Relaxed point defects in TaTeCl9 (C2/c)

Each is one defect in a periodic cell, named by the atoms that it adds and removes. Nearby atoms may have rearranged, and its site needn't be the most stable one. Unless it was free, the lattice is the bulk crystal's, which may come from another functional.

V in place of one Te atom (Cl72Ta8Te7V, charge +1), loosely relaxed in r2SCAN+rVV10:
88
Lattice="-10.7667 -3.1126 -0.129 0 -12.4505 0 -5.576 0 18.2998" pbc="T T T"
Cl -3.075 -3.92 0.358
Cl -2.926 -9.987 0.477
Cl -9.228 -8.761 1.005
Cl -9.391 -14.88 1.055
Cl -4.068 -13.039 1.166
Cl -4.668 -6.769 1.155
Cl -10.776 -5.634 1.477
Cl -10.906 -12.066 1.749
Cl -5.856 -10.256 2.102
Ta -3.87 -4.925 2.237
Cl -5.853 -3.768 2.243
Ta -3.753 -11.08 2.293
Cl -1.746 -6.029 2.608
V -9.895 -13.649 2.701
Te -9.968 -7.412 2.776
Cl -1.373 -11.843 2.876
Cl -8.016 -12.725 3.002
Cl -7.892 -6.424 3.063
Cl -3.173 -9.232 3.741
Cl -2.923 -3.168 3.652
Cl -4.36 -12.36 4.3
Cl -4.584 -6.053 4.344
Cl -9.304 -2.943 4.276
Cl -9.087 -9.234 4.744
Cl -10.734 -12.685 4.851
Cl -10.602 -6.246 5.36
Cl -5.644 -3.131 5.913
Cl -5.828 -9.617 5.98
Cl -7.809 -13.084 6.274
Te -3.715 -10.469 6.334
Te -3.637 -4.24 6.275
Cl -11.856 -2.9 6.395
Cl -11.861 -9.045 6.535
Ta -9.763 -14.269 6.557
Cl -7.685 -6.916 6.744
Ta -9.708 -7.992 6.836
Cl -2.936 -8.639 7.544
Cl -8.803 -3.607 7.526
Cl -2.783 -2.501 7.582
Cl -8.945 -9.819 7.969
Cl -4.38 -11.777 8.141
Cl -4.477 -5.498 8.055
Cl -10.426 -13.064 8.337
Cl -10.429 -6.878 8.678
Cl -5.889 -2.445 9.496
Cl -5.922 -8.657 9.571
Cl -11.966 -10.015 10.11
Cl -11.925 -3.785 10.059
Cl -7.413 -11.971 10.161
Cl -7.425 -5.735 10.343
Cl -13.526 -13.08 10.706
Cl -13.515 -6.83 10.773
Cl -8.689 -2.44 11.335
Ta -6.673 -1.341 11.335
Ta -6.65 -7.586 11.446
Cl -8.663 -8.681 11.507
Cl -4.502 -6.513 11.732
Cl -4.52 -0.296 11.666
Te -12.7 -11.279 11.942
Te -12.664 -5 11.938
Cl -10.63 -12.272 12.243
Cl -10.598 -5.986 12.269
Cl -5.804 -3.101 12.798
Cl -5.728 -9.335 12.868
Cl -7.345 -12.567 13.375
Cl -7.28 -6.39 13.552
Cl -11.809 -9.446 13.93
Cl -11.793 -3.158 13.941
Cl -13.385 -12.402 14.524
Cl -13.378 -6.127 14.461
Cl -8.482 -2.916 15.083
Cl -8.397 -9.268 15.2
Te -6.407 -1.925 15.347
Te -6.372 -8.179 15.477
Cl -14.62 -3.339 15.649
Cl -14.606 -9.608 15.715
Cl -10.456 -11.802 15.923
Cl -10.481 -5.528 15.923
Ta -12.449 -10.667 15.971
Ta -12.473 -4.396 15.965
Cl -5.567 -3.712 16.586
Cl -5.517 -9.881 16.871
Cl -11.676 -8.859 17.135
Cl -7.167 -6.841 17.219
Cl -11.724 -2.604 17.174
Cl -7.13 -0.638 17.172
Cl -13.195 -11.787 17.836
Cl -13.261 -5.541 17.78

V in place of one Te atom (Cl72Ta8Te7V, charge -1, atomic moments summing to 1.8 μB), loosely relaxed in r2SCAN+rVV10:
88
Lattice="-10.7667 -3.1126 -0.129 0 -12.4505 0 -5.576 0 18.2998" pbc="T T T"
Cl -2.96 -10.023 0.444
Cl -3.094 -3.842 0.377
Cl -9.24 -14.908 0.925
Cl -9.232 -8.687 0.91
Cl -4.338 -13.016 1.139
Cl -4.653 -6.741 1.105
Cl -10.761 -5.59 1.57
Cl -10.81 -11.969 1.792
Cl -5.79 -10.123 2.205
Ta -3.892 -4.906 2.233
Ta -3.723 -11.131 2.281
Cl -5.877 -3.775 2.255
Cl -1.76 -5.964 2.592
V -9.689 -13.641 2.711
Te -9.942 -7.424 2.743
Cl -1.549 -11.971 2.786
Cl -7.697 -12.762 3.05
Cl -7.853 -6.463 3.059
Cl -2.985 -3.143 3.687
Cl -3.078 -9.274 3.769
Cl -4.457 -12.356 4.335
Cl -4.588 -6.094 4.305
Cl -9.361 -2.954 4.413
Cl -9.059 -9.253 4.759
Cl -10.617 -12.554 5.05
Cl -10.595 -6.275 5.319
Cl -5.697 -3.237 5.934
Cl -5.788 -9.561 5.957
Te -3.68 -10.504 6.237
Te -3.652 -4.277 6.242
Cl -11.947 -15.242 6.497
Cl -7.704 -13.166 6.504
Cl -11.856 -9.062 6.515
Ta -9.754 -14.182 6.558
Cl -7.691 -6.901 6.746
Ta -9.693 -8.019 6.783
Cl -2.879 -8.679 7.491
Cl -2.796 -2.497 7.488
Cl -8.962 -3.625 7.607
Cl -8.939 -9.819 7.971
Cl -4.421 -11.775 8.087
Cl -4.423 -5.522 8.079
Cl -10.411 -13.067 8.448
Cl -10.452 -6.898 8.629
Cl -5.902 -2.433 9.496
Cl -5.901 -8.648 9.555
Cl -11.946 -9.991 10.149
Cl -11.933 -3.772 10.076
Cl -7.415 -11.963 10.193
Cl -7.422 -5.738 10.255
Cl -13.525 -13.055 10.667
Cl -13.533 -6.815 10.703
Ta -6.667 -1.339 11.342
Ta -6.658 -7.56 11.411
Cl -8.681 -2.442 11.366
Cl -8.664 -8.676 11.452
Cl -4.507 -6.49 11.708
Cl -4.52 -0.282 11.676
Te -12.683 -5.01 11.924
Te -12.708 -11.278 11.953
Cl -10.646 -12.296 12.244
Cl -10.624 -6.026 12.236
Cl -5.785 -3.092 12.807
Cl -5.74 -9.309 12.852
Cl -7.334 -12.573 13.407
Cl -7.311 -6.364 13.476
Cl -11.802 -9.482 13.922
Cl -11.788 -3.195 13.9
Cl -13.377 -12.437 14.526
Cl -13.367 -6.169 14.462
Cl -8.486 -2.937 15.103
Cl -8.439 -9.235 15.171
Te -6.419 -1.922 15.399
Te -6.391 -8.19 15.501
Cl -14.629 -3.366 15.576
Cl -14.612 -9.626 15.663
Cl -10.464 -11.814 15.943
Cl -10.491 -5.529 15.92
Ta -12.472 -10.707 16.017
Ta -12.496 -4.409 15.968
Cl -5.583 -3.707 16.65
Cl -5.534 -9.891 16.825
Cl -11.699 -8.866 17.122
Cl -11.752 -2.604 17.126
Cl -7.186 -6.857 17.241
Cl -7.146 -0.631 17.197
Cl -13.23 -11.784 17.848
Cl -13.276 -5.532 17.777

V in place of one Te atom (Cl72Ta8Te7V, atomic moments summing to 0.9 μB), loosely relaxed in r2SCAN+rVV10:
88
Lattice="-10.7667 -3.1126 -0.129 0 -12.4505 0 -5.576 0 18.2998" pbc="T T T"
Cl -2.956 -10.011 0.449
Cl -3.084 -3.906 0.372
Cl -9.229 -8.728 0.983
Cl -9.273 -14.944 1.091
Cl -4.236 -13.034 1.129
Cl -4.654 -6.778 1.15
Cl -10.789 -5.625 1.519
Cl -10.847 -12.016 1.808
Cl -5.824 -10.188 2.155
Ta -3.88 -4.931 2.247
Cl -5.864 -3.787 2.249
Ta -3.74 -11.122 2.277
Cl -1.749 -6.009 2.617
V -9.818 -13.644 2.728
Cl -1.486 -11.908 2.811
Te -9.964 -7.411 2.775
Cl -7.872 -12.738 2.991
Cl -7.888 -6.42 3.065
Cl -3.14 -9.262 3.749
Cl -2.953 -3.161 3.666
Cl -4.44 -12.376 4.298
Cl -4.585 -6.078 4.34
Cl -9.327 -2.928 4.367
Cl -9.079 -9.232 4.763
Cl -10.672 -12.605 4.965
Cl -10.602 -6.245 5.355
Cl -5.666 -3.182 5.928
Cl -5.829 -9.606 5.953
Te -3.716 -10.498 6.263
Te -3.639 -4.256 6.266
Cl -7.754 -13.116 6.436
Cl -11.914 -15.27 6.461
Ta -9.769 -14.197 6.581
Cl -11.852 -9.039 6.557
Cl -7.677 -6.891 6.743
Ta -9.692 -7.985 6.821
Cl -2.913 -8.664 7.476
Cl -2.784 -2.493 7.537
Cl -8.907 -3.605 7.573
Cl -8.927 -9.799 7.979
Cl -4.404 -11.777 8.105
Cl -4.44 -5.511 8.072
Cl -10.433 -13.035 8.409
Cl -10.421 -6.862 8.665
Cl -5.882 -2.449 9.486
Cl -5.893 -8.652 9.564
Cl -11.954 -9.994 10.113
Cl -11.921 -3.772 10.06
Cl -7.399 -11.974 10.162
Cl -7.413 -5.74 10.292
Cl -13.52 -13.06 10.668
Cl -13.504 -6.825 10.729
Cl -8.676 -2.444 11.333
Ta -6.659 -1.347 11.324
Ta -6.643 -7.572 11.426
Cl -8.649 -8.684 11.479
Cl -4.495 -6.496 11.723
Cl -4.51 -0.295 11.663
Te -12.698 -11.272 11.931
Te -12.661 -5.005 11.921
Cl -10.63 -12.275 12.226
Cl -10.594 -5.997 12.246
Cl -5.787 -3.102 12.791
Cl -5.718 -9.319 12.861
Cl -7.334 -12.577 13.377
Cl -7.288 -6.376 13.51
Cl -11.808 -9.449 13.905
Cl -11.789 -3.178 13.916
Cl -13.368 -6.149 14.449
Cl -13.371 -12.407 14.512
Cl -8.482 -2.935 15.074
Cl -8.4 -9.251 15.178
Te -6.414 -1.929 15.362
Te -6.366 -8.183 15.483
Cl -14.619 -3.36 15.617
Cl -14.593 -9.609 15.701
Cl -10.441 -11.795 15.896
Cl -10.481 -5.54 15.909
Ta -12.441 -10.675 15.978
Ta -12.478 -4.41 15.959
Cl -5.579 -3.71 16.618
Cl -5.51 -9.899 16.822
Cl -11.659 -8.856 17.113
Cl -11.725 -2.614 17.144
Cl -7.158 -6.87 17.245
Cl -7.149 -0.638 17.169
Cl -13.174 -11.783 17.828
Cl -13.261 -5.546 17.772
